Crystal record: ScCdAuC2 (P-4m2)

ScCdAuC2 was derived from ScCdInC2 (P-4m2; itself a randomly generated crystal) by replacing In by Au.

VASP relaxed the cell in PBE, with PBE PAW potentials (C, Sc_sv, Cd, Au), a 520 eV cutoff, Gaussian smearing of 0.1 eV. A copy was also relaxed with the machine-learned potential MACE-MPA-0.

Computing times, on virtual CPUs of a shared server
Method | k-points | One run
PBE (VASP) | 10×10×7 | 93 s on 1 CPU
r2SCAN (VASP) | 10×10×7 | 4.9 min on 1 CPU
MACE-MPA-0 | n/a | under 1 s on 1 CPU
One run is the wall time to compute the 5-atom cell from scratch, at fixed geometry with those k-points, plus any analysis of its bands, orbitals and charges, which differs between methods.

A machine-learned potential finds that this structure, once disturbed, distorts and gains at least 515 meV per atom. The density of states is a broadened average over interpolated bands, and can be 20% or more from the value at the Fermi level itself. The formation energy's elemental references include diamond-cubic C.

data_ScCdAuC2
_symmetry_space_group_name_H-M 'P-4m2'
_symmetry_Int_Tables_number 115
_cell_length_a 3.827
_cell_length_b 3.827
_cell_length_c 5.721
_cell_angle_alpha 90
_cell_angle_beta 90
_cell_angle_gamma 90
loop_
_atom_site_label
_atom_site_fract_x
_atom_site_fract_y
_atom_site_fract_z
C1 0 0.5 0.2293
Sc1 0 0 0
Cd1 0 0 0.5
Au1 0.5 0.5 0.5

At 0 K, PBE finds it unstable, with imaginary vibration at the zone centre (down to 75i cm⁻¹). In PBE it is unstable against its elements.

Formation energy (eV/atom): PBE gives 0.946, MACE-MPA-0 gives 0.948
Volume per atom (Å³): PBE gives 16.75, MACE-MPA-0 gives 16.59
Density of states at E_F (states/eV per atom): PBE gives 0.39
Highest phonon at Γ (cm⁻¹): PBE gives 435, MACE-MPA-0 gives 416

It has no band gap in PBE, and the states at the Fermi level are mainly C p and Au d.